Relaxed structures from a DFT study of the etch step (*O)SiF3 + CH2F2(g) → *OCH2F + SiF4(g) (CH2F2 breaking the last Si-O back bond; once the site has reacted with 2 HF) on α-cristobalite SiO2(101) with 4.9 single silanols per nm²

They can include metastable forms, forms that only their symmetry keeps from distorting, and reference structures, such as a clean host or a free molecule. Many lattices were held, and may come from another functional. Learned potentials proposed many of the starting structures, and made any amorphous part.

A slab (1 C, 1 F, 19 H, 63 O and 31 Si atoms), relaxed in r2SCAN+rVV10 with the first 40 atoms held:
115
Lattice="12.8567 0 0 -2.0524 12.6918 0 0 0 22.5" pbc="T T F"
H 7.08 2.814 6
H 3.353 5.987 6
H -0.375 9.16 6
H 8.755 12.333 6
H 1.73 0.184 6.474
H 10.859 3.357 6.474
H 7.132 6.53 6.474
H 3.405 9.703 6.474
O 5.86 1.102 7.332
O 2.133 4.275 7.332
O 11.262 7.448 7.332
O 7.535 10.621 7.332
Si 6.589 2.542 7.355
Si 2.862 5.715 7.355
Si -0.866 8.888 7.355
Si 8.264 12.061 7.355
Si 2.254 0.295 7.843
O 9.267 0.518 7.774
Si 11.383 3.467 7.843
O 5.539 3.691 7.774
Si 7.656 6.64 7.843
O 1.812 6.864 7.774
Si 3.929 9.813 7.843
O 10.941 10.037 7.774
O 0 2.816 7.898
O 9.129 5.989 7.898
O 5.402 9.162 7.898
O 1.675 12.335 7.898
Si 5.232 0.017 8.345
O 2.383 1.84 8.29
Si 1.505 3.19 8.345
O 11.512 5.013 8.29
Si 10.634 6.363 8.345
O 7.785 8.186 8.29
Si 6.907 9.536 8.345
O 4.058 11.358 8.29
O 7.806 2.577 8.414
O 4.078 5.75 8.414
O 0.351 8.923 8.414
O 9.481 12.096 8.414
Si 9.11 1.724 8.841
Si 10.777 11.237 8.848
O 10.409 2.679 8.866
Si 5.378 4.892 8.852
O 6.681 5.845 8.864
Si 1.651 8.066 8.855
O 2.954 9.02 8.865
O -0.773 12.189 8.866
O 5.265 0.626 9.846
O 1.524 3.849 9.816
O 10.66 7.016 9.819
O 6.918 10.154 9.833
O 8.952 1.149 10.349
O 5.19 4.292 10.34
O 10.541 10.662 10.337
O 1.451 7.504 10.357
O 0.074 2.19 11.236
O 9.096 5.444 11.219
Si 4.533 0.465 11.276
Si 0.845 3.617 11.254
Si 9.956 6.818 11.251
O 5.542 8.43 11.277
Si 6.218 9.903 11.273
O 1.709 11.736 11.337
O 3.442 1.665 11.445
O -0.191 4.814 11.568
O 8.981 8.062 11.567
O 5.053 10.972 11.583
Si 9.478 1.465 11.84
Si 5.654 4.477 11.881
Si 1.92 7.7 11.898
Si 11.051 10.871 11.858
H 5.315 11.856 11.868
O -0.351 10.205 12.039
O 9.595 3.039 12.141
O 7.139 3.867 12.117
O 3.391 7.083 12.125
O 10.896 0.802 12.207
O -1.644 12.44 12.214
Si 8.664 4.351 12.338
O 5.752 6.027 12.289
O 2.012 9.259 12.316
Si 12.471 1.139 12.386
O 1.996 3.655 12.393
O 11.106 6.786 12.391
Si 4.944 7.424 12.406
O 7.401 10.027 12.384
Si 1.173 10.633 12.387
O 5.554 0.597 12.527
H 6.422 1.017 12.452
Si 3.293 2.721 12.671
Si -0.424 5.922 12.73
Si 8.717 9.156 12.733
O 8.323 0.726 12.761
O 4.607 3.656 12.802
O 0.854 6.909 12.832
O 9.991 10.153 12.85
O -0.105 1.79 13.85
O 8.885 4.994 13.817
O 5.11 8.054 13.887
O 1.294 11.34 13.854
C 8.51 0.383 14.105
H 0.825 1.769 14.133
O 2.927 1.936 14.055
O -0.778 5.186 14.14
O 8.375 8.41 14.14
H 3.393 1.106 14.223
H 9.785 4.928 14.169
H 6.012 8.203 14.199
H 7.394 12.526 14.241
H -0.359 4.336 14.32
H 8.736 7.528 14.283
H 5.584 12.506 14.429
H 1.288 10.765 14.623
F 8.582 1.537 14.858

A slab (1 C, 1 F, 19 H, 63 O and 31 Si atoms), relaxed in r2SCAN+rVV10 with the first 40 atoms held:
115
Lattice="12.8567 0 0 -2.0524 12.6918 0 0 0 22.5" pbc="T T F"
H 7.08 2.814 6
H 3.353 5.987 6
H -0.375 9.16 6
H 8.755 12.333 6
H 1.73 0.184 6.474
H 10.859 3.357 6.474
H 7.132 6.53 6.474
H 3.405 9.703 6.474
O 5.86 1.102 7.332
O 2.133 4.275 7.332
O 11.262 7.448 7.332
O 7.535 10.621 7.332
Si 6.589 2.542 7.355
Si 2.862 5.715 7.355
Si -0.866 8.888 7.355
Si 8.264 12.061 7.355
Si 2.254 0.295 7.843
O 9.267 0.518 7.774
Si 11.383 3.467 7.843
O 5.539 3.691 7.774
Si 7.656 6.64 7.843
O 1.812 6.864 7.774
Si 3.929 9.813 7.843
O 10.941 10.037 7.774
O 0 2.816 7.898
O 9.129 5.989 7.898
O 5.402 9.162 7.898
O 1.675 12.335 7.898
Si 5.232 0.017 8.345
O 2.383 1.84 8.29
Si 1.505 3.19 8.345
O 11.512 5.013 8.29
Si 10.634 6.363 8.345
O 7.785 8.186 8.29
Si 6.907 9.536 8.345
O 4.058 11.358 8.29
O 7.806 2.577 8.414
O 4.078 5.75 8.414
O 0.351 8.923 8.414
O 9.481 12.096 8.414
Si 9.108 1.723 8.843
Si 10.778 11.237 8.848
O 10.409 2.675 8.868
Si 5.378 4.892 8.852
O 6.679 5.848 8.862
Si 1.651 8.066 8.856
O 2.954 9.021 8.864
O -0.773 12.189 8.865
O 1.519 3.858 9.812
O 10.653 7.027 9.814
O 6.946 10.149 9.832
O 5.282 0.611 9.854
O 8.927 1.133 10.348
O 5.196 4.291 10.338
O 10.541 10.663 10.336
O 1.454 7.505 10.358
H 5.345 11.955 11.028
O 0.046 2.223 11.23
Si 0.83 3.643 11.249
O 9.067 5.485 11.219
Si 9.938 6.85 11.244
Si 4.536 0.499 11.29
O 5.463 8.52 11.326
Si 6.209 9.951 11.259
O 1.699 11.771 11.345
O 3.446 1.702 11.444
O 5.106 11.12 11.448
O -0.196 4.853 11.553
O 8.972 8.105 11.551
Si 9.454 1.484 11.841
Si 5.647 4.513 11.88
Si 1.905 7.723 11.902
Si 11.039 10.897 11.858
O 9.58 3.068 12.08
O 7.126 3.914 12.145
O -0.364 10.233 12.056
O 10.877 0.823 12.195
O 5.747 6.079 12.238
O 3.368 7.101 12.16
O -1.659 12.47 12.192
Si 8.658 4.377 12.334
O 2.003 9.288 12.292
Si 12.45 1.165 12.377
O 1.975 3.674 12.392
O 11.085 6.815 12.387
Si 4.92 7.454 12.427
O 7.369 10.049 12.394
Si 1.164 10.664 12.389
O 5.531 0.722 12.538
H 6.501 0.696 12.507
Si 3.289 2.762 12.669
Si -0.442 5.953 12.721
Si 8.698 9.187 12.728
O 8.313 0.782 12.79
O 4.576 3.731 12.805
O 0.827 6.948 12.835
O 9.965 10.192 12.846
O -0.121 1.808 13.842
O 8.92 4.991 13.817
O 5.104 8.04 13.924
O 1.3 11.35 13.862
H 7.381 12.275 14.035
C 8.574 0.258 14.059
H 0.807 1.781 14.13
O 2.93 1.979 14.056
H 9.832 4.935 14.142
O -0.803 5.207 14.125
O 8.362 8.431 14.13
H 6.009 8.184 14.229
H 3.445 1.187 14.254
H -0.362 4.372 14.32
H 8.767 7.572 14.294
H 5.613 12.458 14.413
H 1.244 10.773 14.628
F 8.875 1.294 14.921

A slab (1 C, 1 F, 19 H, 63 O and 31 Si atoms), relaxed in r2SCAN+rVV10 with the first 40 atoms held:
115
Lattice="12.8567 0 0 -2.0524 12.6918 0 0 0 22.5" pbc="T T F"
H 7.08 2.814 6
H 3.353 5.987 6
H -0.375 9.16 6
H 8.755 12.333 6
H 1.73 0.184 6.474
H 10.859 3.357 6.474
H 7.132 6.53 6.474
H 3.405 9.703 6.474
O 5.86 1.102 7.332
O 2.133 4.275 7.332
O 11.262 7.448 7.332
O 7.535 10.621 7.332
Si 6.589 2.542 7.355
Si 2.862 5.715 7.355
Si -0.866 8.888 7.355
Si 8.264 12.061 7.355
Si 2.254 0.295 7.843
O 9.267 0.518 7.774
Si 11.383 3.467 7.843
O 5.539 3.691 7.774
Si 7.656 6.64 7.843
O 1.812 6.864 7.774
Si 3.929 9.813 7.843
O 10.941 10.037 7.774
O 0 2.816 7.898
O 9.129 5.989 7.898
O 5.402 9.162 7.898
O 1.675 12.335 7.898
Si 5.232 0.017 8.345
O 2.383 1.84 8.29
Si 1.505 3.19 8.345
O 11.512 5.013 8.29
Si 10.634 6.363 8.345
O 7.785 8.186 8.29
Si 6.907 9.536 8.345
O 4.058 11.358 8.29
O 7.806 2.577 8.414
O 4.078 5.75 8.414
O 0.351 8.923 8.414
O 9.481 12.096 8.414
Si 9.107 1.722 8.839
Si 5.374 4.891 8.849
Si 10.778 11.238 8.849
O 10.408 2.677 8.868
O 6.683 5.838 8.866
Si 1.654 8.067 8.853
O 2.955 9.023 8.864
O -0.773 12.19 8.866
O 5.279 0.642 9.834
O 1.521 3.858 9.812
O 10.665 6.982 9.836
O 6.922 10.16 9.832
O 8.939 1.137 10.343
O 5.146 4.287 10.33
O 10.555 10.67 10.343
O 1.477 7.51 10.357
Si 4.563 0.447 11.265
O 0.116 2.199 11.258
Si 0.878 3.631 11.27
O 9.104 5.474 11.324
Si 10.012 6.817 11.299
O 5.661 8.36 11.274
Si 6.256 9.871 11.281
O 1.746 11.718 11.306
O 3.473 1.636 11.465
O -0.158 4.819 11.612
O 9.063 8.085 11.601
O 5.032 10.862 11.608
Si 9.504 1.453 11.815
Si 5.664 4.421 11.856
Si 1.982 7.713 11.886
Si 11.091 10.884 11.855
O 7.147 3.768 11.983
O -0.314 10.203 12.02
H 5.179 11.745 11.965
O 10.923 0.776 12.139
O 9.628 3.029 12.122
O 3.456 7.092 12.089
O -1.594 12.452 12.209
Si 8.641 4.302 12.325
O 5.79 5.958 12.306
O 2.071 9.272 12.306
H 6.408 1.094 12.422
Si 12.486 1.133 12.377
O 2.057 3.662 12.377
O 11.17 6.766 12.425
Si 5.015 7.379 12.397
O 7.444 10.036 12.381
Si 1.21 10.629 12.367
O 5.63 0.525 12.487
Si 3.315 2.694 12.685
Si 8.768 9.186 12.75
O 8.371 0.753 12.794
O 4.659 3.591 12.816
Si -0.334 5.937 12.782
O 0.922 6.95 12.834
O 10.037 10.187 12.869
O 8.773 4.895 13.834
O 1.321 11.358 13.826
O -0.195 1.762 13.865
O 5.179 8.011 13.879
O 2.926 1.911 14.062
C 8.526 0.662 14.168
H 3.287 1.021 14.176
H 0.719 1.861 14.175
O -0.437 5.258 14.245
H 6.081 8.161 14.189
O 8.417 8.459 14.166
H 11.989 4.4 14.309
H 9.53 0.327 14.445
H 8.907 7.66 14.39
H 8.581 4.278 14.547
H 7.738 0.02 14.566
H 1.349 10.791 14.601
F 8.351 1.931 14.732

A slab (1 C, 1 F, 19 H, 63 O and 31 Si atoms), relaxed in r2SCAN+rVV10 with the first 40 atoms held:
115
Lattice="12.8567 0 0 -2.0524 12.6918 0 0 0 22.5" pbc="T T F"
H 7.08 2.814 6
H 3.353 5.987 6
H -0.375 9.16 6
H 8.755 12.333 6
H 1.73 0.184 6.474
H 10.859 3.357 6.474
H 7.132 6.53 6.474
H 3.405 9.703 6.474
O 5.86 1.102 7.332
O 2.133 4.275 7.332
O 11.262 7.448 7.332
O 7.535 10.621 7.332
Si 6.589 2.542 7.355
Si 2.862 5.715 7.355
Si -0.866 8.888 7.355
Si 8.264 12.061 7.355
Si 2.254 0.294 7.843
O 9.266 0.518 7.774
Si 11.383 3.467 7.843
O 5.539 3.691 7.774
Si 7.656 6.64 7.843
O 1.812 6.864 7.774
Si 3.929 9.813 7.843
O 10.942 10.037 7.774
O 0 2.816 7.898
O 9.129 5.989 7.898
O 5.402 9.162 7.898
O 1.675 12.335 7.898
Si 5.232 0.017 8.345
O 2.383 1.84 8.29
Si 1.505 3.19 8.345
O 11.512 5.013 8.29
Si 10.634 6.363 8.345
O 7.785 8.186 8.29
Si 6.907 9.536 8.345
O 4.058 11.358 8.29
O 7.806 2.577 8.414
O 4.078 5.75 8.414
O 0.351 8.923 8.414
O 9.48 12.096 8.414
Si 9.108 1.722 8.844
Si 10.777 11.237 8.848
O 10.409 2.674 8.869
Si 5.378 4.892 8.853
O 6.679 5.848 8.863
Si 1.651 8.066 8.856
O 2.954 9.022 8.864
O -0.773 12.189 8.866
O 1.518 3.855 9.814
O 10.653 7.03 9.813
O 6.947 10.153 9.83
O 5.285 0.61 9.854
O 8.925 1.131 10.348
O 5.196 4.292 10.339
O 10.541 10.66 10.335
O 1.457 7.507 10.359
H 5.331 11.947 10.987
O 0.042 2.229 11.24
O 9.07 5.489 11.22
Si 9.94 6.854 11.244
Si 4.539 0.503 11.291
Si 0.832 3.645 11.253
O 5.467 8.524 11.325
Si 6.211 9.955 11.257
O 1.699 11.777 11.348
O 3.452 1.708 11.443
O 5.109 11.127 11.443
O -0.188 4.861 11.558
O 8.973 8.108 11.552
Si 9.454 1.486 11.841
Si 5.649 4.515 11.88
Si 1.91 7.73 11.902
Si 11.039 10.897 11.856
O 9.584 3.07 12.069
O 7.129 3.915 12.142
O -0.363 10.235 12.055
O 10.874 0.822 12.196
O 5.749 6.081 12.235
O 3.371 7.106 12.162
O -1.661 12.471 12.184
Si 8.662 4.377 12.331
O 2.008 9.296 12.288
Si 12.447 1.164 12.38
O 1.978 3.674 12.396
O 11.088 6.82 12.386
Si 4.924 7.458 12.426
O 7.371 10.055 12.392
Si 1.164 10.668 12.389
O 5.536 0.723 12.538
H 6.506 0.694 12.505
Si 3.294 2.764 12.671
Si -0.437 5.963 12.723
Si 8.698 9.191 12.728
O 8.309 0.797 12.797
O 4.581 3.734 12.807
O 0.831 6.96 12.837
O 9.968 10.193 12.847
O 8.923 4.983 13.816
O -0.125 1.791 13.852
O 5.112 8.045 13.923
O 1.297 11.351 13.864
H 7.342 12.241 14.024
C 8.575 0.272 14.063
H 0.804 1.771 14.135
O 2.938 1.977 14.056
H 9.836 4.934 14.139
O -0.8 5.225 14.13
O 8.354 8.44 14.131
H 3.45 1.181 14.249
H 6.019 8.19 14.224
H 8.769 7.589 14.309
H -0.333 4.411 14.352
H 5.598 12.527 14.447
H 1.209 10.777 14.628
F 8.956 1.297 14.907

A slab (1 C, 5 F, 19 H, 63 O and 32 Si atoms), relaxed in r2SCAN+rVV10 with the first 40 atoms held:
120
Lattice="12.8567 0 0 -2.0524 12.6918 0 0 0 25" pbc="T T F"
H 7.08 2.814 6
H 3.353 5.987 6
H -0.375 9.16 6
H 8.755 12.333 6
H 1.73 0.184 6.474
H 10.859 3.357 6.474
H 7.132 6.53 6.474
H 3.405 9.703 6.474
O 5.86 1.102 7.332
O 2.133 4.275 7.332
O 11.262 7.448 7.332
O 7.535 10.621 7.332
Si 6.589 2.542 7.355
Si 2.862 5.715 7.355
Si -0.866 8.888 7.355
Si 8.264 12.061 7.355
Si 2.254 0.295 7.843
O 9.267 0.518 7.774
Si 11.383 3.467 7.843
O 5.539 3.691 7.774
Si 7.656 6.64 7.843
O 1.812 6.864 7.774
Si 3.929 9.813 7.843
O 10.941 10.037 7.774
O 0 2.816 7.898
O 9.129 5.989 7.898
O 5.402 9.162 7.898
O 1.675 12.335 7.898
Si 5.232 0.017 8.345
O 2.383 1.84 8.29
Si 1.505 3.19 8.345
O 11.512 5.013 8.29
Si 10.634 6.363 8.345
O 7.785 8.186 8.29
Si 6.907 9.536 8.345
O 4.058 11.358 8.29
O 7.806 2.577 8.414
O 4.078 5.75 8.414
O 0.351 8.923 8.414
O 9.481 12.096 8.414
Si 5.379 4.895 8.85
Si 9.106 1.72 8.852
O 10.409 2.671 8.87
O 6.679 5.851 8.861
Si 1.646 8.062 8.851
O 2.952 9.018 8.863
Si 10.779 11.236 8.852
O -0.777 12.194 8.861
O 1.54 3.858 9.811
O 10.678 7.062 9.796
O 6.961 10.139 9.837
O 5.249 0.605 9.858
O 5.208 4.315 10.345
O 1.423 7.461 10.331
O 10.553 10.67 10.343
O 8.912 1.141 10.37
H 5.589 12.048 10.9
O 0.082 2.225 11.227
O 9.087 5.536 11.17
Si 9.97 6.892 11.227
O 1.56 11.725 11.193
Si 4.499 0.393 11.286
Si 0.869 3.64 11.256
O 5.346 8.639 11.343
Si 6.237 9.979 11.272
O 5.277 11.295 11.424
O 3.592 1.692 11.608
O -0.152 4.848 11.577
O 9.006 8.137 11.552
Si 9.463 1.543 11.854
Si 5.685 4.598 11.869
Si 1.898 7.711 11.861
Si 11.024 10.909 11.875
O 9.622 3.135 12.034
O 10.884 0.856 12.143
O 7.162 3.992 12.132
O 3.353 7.059 12.089
O -0.408 10.2 12.12
O 5.78 6.177 12.182
O 2.014 9.292 12.159
O -1.649 12.483 12.191
Si 8.698 4.442 12.295
Si 1.13 10.636 12.33
Si 12.454 1.173 12.365
O 2.023 3.652 12.388
O 11.11 6.818 12.368
Si 4.872 7.502 12.409
O 7.349 9.968 12.435
H 4.176 12.255 12.354
O 5.554 0.257 12.518
Si 3.371 2.831 12.745
Si -0.422 5.963 12.725
O 4.636 3.83 12.828
O 0.838 6.966 12.835
Si 8.723 9.179 12.767
O 8.379 0.969 12.911
O 9.928 10.249 12.857
O -0.155 1.825 13.835
O 8.967 5.052 13.781
O 1.302 11.265 13.815
O 4.944 8.041 13.924
H 2.172 11.627 14.013
H 9.889 5.045 14.086
O -0.81 5.23 14.13
H 0.737 1.736 14.199
O 3.046 2.173 14.198
H 8.678 7.435 14.182
O 8.531 8.389 14.171
H -0.366 4.403 14.349
H 5.722 8.485 14.281
Si 7.781 1.008 14.385
F 6.666 2.099 14.56
H 3.774 1.769 14.678
F 5.107 12.313 14.778
F 7.851 11.282 14.922
F 8.901 1.343 15.435
F 6.341 9.856 15.685
C 7.44 10.597 16.026
H 8.237 9.914 16.326
H 7.14 11.318 16.79

A slab (1 C, 5 F, 19 H, 63 O and 32 Si atoms), relaxed in r2SCAN+rVV10 with the first 40 atoms held:
120
Lattice="12.8567 0 0 -2.0524 12.6918 0 0 0 25" pbc="T T F"
H 7.08 2.814 6
H 3.353 5.987 6
H -0.375 9.16 6
H 8.755 12.333 6
H 1.73 0.184 6.474
H 10.859 3.357 6.474
H 7.132 6.53 6.474
H 3.405 9.703 6.474
O 5.86 1.102 7.332
O 2.133 4.275 7.332
O 11.262 7.448 7.332
O 7.535 10.621 7.332
Si 6.589 2.542 7.355
Si 2.862 5.715 7.355
Si -0.866 8.888 7.355
Si 8.264 12.061 7.355
Si 2.254 0.295 7.843
O 9.267 0.518 7.774
Si 11.383 3.467 7.843
O 5.539 3.691 7.774
Si 7.656 6.64 7.843
O 1.812 6.864 7.774
Si 3.929 9.813 7.843
O 10.941 10.037 7.774
O 0 2.816 7.898
O 9.129 5.989 7.898
O 5.402 9.162 7.898
O 1.675 12.335 7.898
Si 5.232 0.017 8.345
O 2.383 1.84 8.29
Si 1.505 3.19 8.345
O 11.512 5.013 8.29
Si 10.634 6.363 8.345
O 7.785 8.186 8.29
Si 6.907 9.536 8.345
O 4.058 11.358 8.29
O 7.806 2.577 8.414
O 4.078 5.75 8.414
O 0.351 8.923 8.414
O 9.481 12.096 8.414
Si 10.772 11.235 8.849
Si 9.103 1.717 8.85
O 10.408 2.667 8.874
Si 5.377 4.893 8.854
O 6.68 5.847 8.861
Si 1.65 8.062 8.854
O 2.949 9.027 8.863
O -0.774 12.186 8.866
O 1.554 3.942 9.767
O 10.684 7.072 9.792
O 7.017 10.139 9.826
O 5.218 0.575 9.887
O 5.214 4.298 10.347
O 1.48 7.459 10.34
O 10.485 10.67 10.328
O 8.896 1.11 10.363
H 5.784 12.097 10.814
O 9.221 5.448 11.171
Si 10.023 6.847 11.241
O 0.531 2.136 11.25
Si 1.029 3.671 11.258
Si 6.303 10.016 11.266
O 5.382 11.371 11.322
Si 4.581 0.4 11.374
O 5.374 8.709 11.361
O 1.627 11.756 11.418
O 9.015 8.047 11.611
O 11.168 0.908 11.716
O -0.118 4.738 11.658
Si 9.665 1.456 11.766
O 3.768 1.712 11.826
Si 5.78 4.618 11.839
Si 11.075 10.81 11.827
Si 1.981 7.689 11.868
O -0.36 10.052 11.861
O 9.693 3.038 12.038
O 7.244 3.976 12.045
O 5.901 6.212 12.061
O 3.45 7.074 12.107
O 2.079 9.268 12.198
H 4.419 12.206 12.164
O -1.509 12.36 12.207
Si 12.669 1.101 12.264
O 2.248 3.862 12.29
Si 8.787 4.355 12.285
O 11.198 6.798 12.349
Si 4.979 7.505 12.39
O 7.435 10.015 12.405
Si 1.094 10.54 12.369
O 5.801 0.201 12.482
Si -0.353 5.933 12.742
Si 3.478 2.969 12.825
O 0.936 6.901 12.823
Si 8.752 9.152 12.774
O 4.779 3.918 12.898
O 10.041 10.123 12.857
O 8.905 0.664 12.976
O -0.175 1.735 13.763
O 9.035 4.939 13.78
O 5.158 7.977 13.921
O 0.922 10.973 13.91
F 6.623 1.911 14.026
H 9.953 4.947 14.092
C 9.581 0.574 14.202
H 0.687 1.764 14.201
O -0.762 5.296 14.186
H 6.05 8.165 14.24
O 8.381 8.429 14.18
F 4.9 11.763 14.235
F 8.41 12.205 14.168
O 2.954 2.451 14.272
H 10.171 1.474 14.411
H 8.85 7.624 14.422
H 1.577 11.518 14.355
Si 6.219 0.455 14.483
H -0.198 4.611 14.558
F 4.629 0.313 14.701
H 3.489 1.806 14.745
H 8.862 0.373 14.996
F 6.629 0.606 16.023

A slab (1 C, 5 F, 19 H, 63 O and 32 Si atoms), relaxed in r2SCAN+rVV10 with the first 40 atoms held:
120
Lattice="12.8567 0 0 -2.0524 12.6918 0 0 0 25" pbc="T T F"
H 7.08 2.814 6
H 3.353 5.987 6
H -0.375 9.16 6
H 8.755 12.333 6
H 1.73 0.184 6.474
H 10.859 3.357 6.474
H 7.132 6.53 6.474
H 3.405 9.703 6.474
O 5.86 1.102 7.332
O 2.133 4.275 7.332
O 11.262 7.448 7.332
O 7.535 10.621 7.332
Si 6.589 2.542 7.355
Si 2.862 5.715 7.355
Si -0.866 8.888 7.355
Si 8.264 12.061 7.355
Si 2.254 0.295 7.843
O 9.267 0.518 7.774
Si 11.383 3.467 7.843
O 5.539 3.691 7.774
Si 7.656 6.64 7.843
O 1.812 6.864 7.774
Si 3.929 9.813 7.843
O 10.941 10.037 7.774
O 0 2.816 7.898
O 9.129 5.989 7.898
O 5.402 9.162 7.898
O 1.675 12.335 7.898
Si 5.232 0.017 8.345
O 2.383 1.84 8.29
Si 1.505 3.19 8.345
O 11.512 5.013 8.29
Si 10.634 6.363 8.345
O 7.785 8.186 8.29
Si 6.907 9.536 8.345
O 4.058 11.358 8.29
O 7.806 2.577 8.414
O 4.078 5.75 8.414
O 0.351 8.923 8.414
O 9.481 12.096 8.414
Si 10.772 11.235 8.849
Si 9.103 1.717 8.85
O 10.408 2.666 8.875
Si 5.377 4.894 8.855
O 6.68 5.847 8.861
Si 1.65 8.062 8.853
O 2.949 9.027 8.862
O -0.774 12.186 8.866
O 1.561 3.944 9.765
O 10.684 7.072 9.792
O 7.022 10.14 9.825
O 5.216 0.576 9.887
O 1.478 7.458 10.34
O 10.485 10.671 10.329
O 8.895 1.111 10.364
O 5.214 4.304 10.351
H 5.792 12.095 10.809
O 0.544 2.128 11.238
O 9.231 5.439 11.169
Si 10.027 6.842 11.241
Si 1.035 3.666 11.254
Si 6.306 10.013 11.263
O 5.385 11.37 11.315
Si 4.583 0.396 11.374
O 5.374 8.707 11.35
O 1.629 11.752 11.416
O 9.015 8.038 11.615
O 11.175 0.918 11.702
O -0.117 4.729 11.652
Si 9.667 1.452 11.767
O 3.774 1.706 11.837
Si 5.779 4.623 11.845
Si 11.072 10.809 11.831
Si 1.977 7.686 11.868
O -0.362 10.053 11.867
O 9.684 3.03 12.056
O 7.244 3.985 12.052
O 5.898 6.216 12.075
O 3.448 7.074 12.106
H 4.427 12.193 12.147
O 2.072 9.263 12.203
O -1.514 12.358 12.215
Si 12.673 1.104 12.257
O 2.25 3.857 12.291
Si 8.788 4.357 12.291
O 11.204 6.794 12.346
Si 4.975 7.512 12.389
O 7.434 10.009 12.404
Si 1.093 10.54 12.371
O 5.81 0.189 12.473
Si -0.352 5.921 12.737
Si 3.48 2.967 12.83
O 0.937 6.889 12.822
Si 8.75 9.145 12.776
O 4.78 3.917 12.903
O 10.038 10.117 12.857
O 8.922 0.638 12.973
O -0.169 1.752 13.75
O 9.041 4.953 13.78
O 5.148 8.001 13.915
O 0.929 10.98 13.91
F 6.645 1.904 13.991
H 9.961 4.959 14.088
C 9.601 0.558 14.199
H 0.69 1.761 14.195
O -0.764 5.273 14.176
H 6.039 8.189 14.237
O 8.377 8.423 14.181
F 4.902 11.749 14.222
F 8.447 12.202 14.163
O 2.954 2.453 14.278
H 1.579 11.541 14.343
Si 6.23 0.451 14.45
H 10.178 1.467 14.407
H 8.821 7.599 14.408
H -0.229 4.549 14.517
F 4.638 0.324 14.68
H 3.494 1.813 14.754
H 8.886 0.346 14.994
F 6.643 0.611 15.99

A slab (1 C, 5 F, 19 H, 63 O and 32 Si atoms), relaxed in r2SCAN+rVV10 with the first 40 atoms held:
120
Lattice="12.8567 0 0 -2.0524 12.6918 0 0 0 25" pbc="T T F"
H 7.08 2.814 6
H 3.353 5.987 6
H -0.375 9.16 6
H 8.755 12.333 6
H 1.73 0.184 6.474
H 10.859 3.357 6.474
H 7.132 6.53 6.474
H 3.405 9.703 6.474
O 5.86 1.102 7.332
O 2.133 4.275 7.332
O 11.262 7.448 7.332
O 7.535 10.621 7.332
Si 6.589 2.542 7.355
Si 2.862 5.715 7.355
Si -0.866 8.888 7.355
Si 8.264 12.061 7.355
Si 2.254 0.295 7.843
O 9.267 0.518 7.774
Si 11.383 3.467 7.843
O 5.539 3.691 7.774
Si 7.656 6.64 7.843
O 1.812 6.864 7.774
Si 3.929 9.813 7.843
O 10.941 10.037 7.774
O 0 2.816 7.898
O 9.129 5.989 7.898
O 5.402 9.162 7.898
O 1.675 12.335 7.898
Si 5.232 0.017 8.345
O 2.383 1.84 8.29
Si 1.505 3.19 8.345
O 11.512 5.013 8.29
Si 10.634 6.363 8.345
O 7.785 8.186 8.29
Si 6.907 9.536 8.345
O 4.058 11.358 8.29
O 7.806 2.577 8.414
O 4.078 5.75 8.414
O 0.351 8.923 8.414
O 9.481 12.096 8.414
Si 9.108 1.721 8.847
Si 10.777 11.238 8.849
O 10.408 2.674 8.869
Si 5.38 4.892 8.851
O 6.679 5.85 8.861
Si 1.651 8.065 8.856
O 2.953 9.022 8.863
O -0.774 12.19 8.864
O 5.252 0.615 9.849
O 1.528 3.872 9.807
O 10.648 7.049 9.806
O 6.962 10.138 9.831
O 5.214 4.289 10.337
O 10.534 10.676 10.341
O 8.93 1.117 10.352
O 1.467 7.501 10.359
H 5.516 12.089 10.771
O 0.067 2.26 11.239
Si 0.845 3.68 11.25
O 9.039 5.565 11.229
Si 9.927 6.917 11.238
Si 4.515 0.498 11.29
Si 6.189 10.06 11.25
O 5.194 11.344 11.297
O 1.613 11.803 11.315
O 5.341 8.689 11.382
O 3.519 1.766 11.488
O -0.18 4.894 11.547
O 8.978 8.184 11.542
Si 9.451 1.531 11.839
Si 5.66 4.587 11.868
Si 1.897 7.757 11.903
Si 11.011 10.927 11.867
O 9.59 3.129 11.996
O 5.751 6.178 12.121
O -0.406 10.238 12.089
O 10.883 0.888 12.191
O 7.13 3.996 12.188
O 3.353 7.145 12.213
O 1.985 9.332 12.248
O -1.663 12.502 12.181
Si 8.676 4.428 12.323
Si 12.455 1.201 12.376
O 1.991 3.719 12.393
O 11.076 6.855 12.379
Si 4.907 7.523 12.428
O 7.333 10.107 12.394
Si 1.122 10.689 12.376
H 6.304 0.002 12.513
O 5.546 0.608 12.527
Si 3.322 2.839 12.692
Si -0.449 5.996 12.708
Si 8.661 9.252 12.728
O 8.321 0.923 12.836
O 4.589 3.837 12.821
O 0.811 6.998 12.838
O 9.93 10.252 12.863
O -0.116 1.834 13.848
O 8.988 4.961 13.827
F 4.369 10.733 13.769
O 1.289 11.358 13.856
O 5.154 7.999 13.96
H 0.81 1.812 14.138
O 2.977 2.068 14.088
H 9.925 4.992 14.081
O -0.823 5.245 14.109
O 8.301 8.472 14.111
C 8.305 1.033 14.216
H 6.074 8.131 14.233
H 3.508 1.288 14.297
H -0.35 4.433 14.326
H 8.81 7.688 14.345
H 7.31 1.355 14.536
H 9.095 1.692 14.596
H 1.079 10.795 14.607
F 6.476 12.47 14.763
Si 4.153 10.533 15.3
F 2.95 9.557 15.545
F 3.769 11.913 15.936
F 5.433 9.991 16.007
